Relaxed structures from a DFT study of gaseous WO2(NMe2)2; name: bis(dimethylamido)dioxotungsten

They can include metastable forms and fragments. An ion may have rearranged or come apart. Learned potentials proposed many of the starting structures.

The neutral form of WO2(NMe2)2 (4 C, 12 H, 2 N, 2 O and 1 W atoms, singlet), relaxed in ωB97X-D3(BJ):
21
pbc="F F F"
W 1.145 0.425 0.418
O 1.932 -0.243 1.787
O 1.99 1.699 -0.359
C -1.307 0.571 2.129
N -0.572 1.117 0.998
C -1.262 2.202 0.316
H -0.713 -0.202 2.636
H -2.263 0.122 1.802
H -1.534 1.366 2.862
H -2.215 1.854 -0.123
H -1.488 3.021 1.023
H -0.635 2.611 -0.489
C 0.755 -2.397 -0.506
N 0.896 -0.997 -0.878
C 0.796 -0.755 -2.309
H 1.51 -3.013 -1.026
H 0.897 -2.523 0.576
H -0.246 -2.78 -0.776
H 0.967 0.307 -2.533
H 1.552 -1.347 -2.856
H -0.203 -1.038 -2.691

The cation of WO2(NMe2)2 (4 C, 12 H, 2 N, 2 O and 1 W atoms, charge +1, doublet), relaxed in ωB97X-D3(BJ):
21
pbc="F F F"
W 1.231 0.425 0.207
O 2.098 0.056 1.623
O 1.989 1.557 -0.81
C -1.155 0.958 2.092
N -0.569 1.263 0.805
C -1.226 2.283 0.018
H -0.619 0.139 2.587
H -2.222 0.708 1.964
H -1.097 1.862 2.727
H -2.311 2.094 -0.015
H -1.068 3.259 0.518
H -0.804 2.336 -0.993
C 0.597 -1.192 -2.209
N 0.731 -1.16 -0.749
C 0.692 -2.484 -0.12
H -0.38 -1.623 -2.476
H 0.677 -0.18 -2.63
H 1.392 -1.822 -2.641
H 0.839 -2.404 0.966
H -0.283 -2.956 -0.323
H 1.487 -3.119 -0.542

The anion of WO2(NMe2)2 (4 C, 12 H, 2 N, 2 O and 1 W atoms, charge -1, doublet), relaxed in ωB97X-D3(BJ):
21
pbc="F F F"
W 1.353 0.511 0.484
O 1.916 0.248 2.122
O 2.436 1.401 -0.568
C -1.708 0.46 0.861
N -0.544 1.233 0.501
C -0.762 2.646 0.707
H -1.508 -0.614 0.738
H -2.593 0.723 0.237
H -2.006 0.626 1.921
H -1.619 3.02 0.103
H -0.983 2.895 1.77
H 0.13 3.218 0.408
C 1.519 -2.364 -0.415
N 0.7 -1.175 -0.441
C -0.204 -1.18 -1.566
H 2.156 -2.467 -1.323
H 2.187 -2.349 0.461
H 0.899 -3.286 -0.35
H -0.79 -0.25 -1.591
H 0.337 -1.261 -2.535
H -0.915 -2.037 -1.525
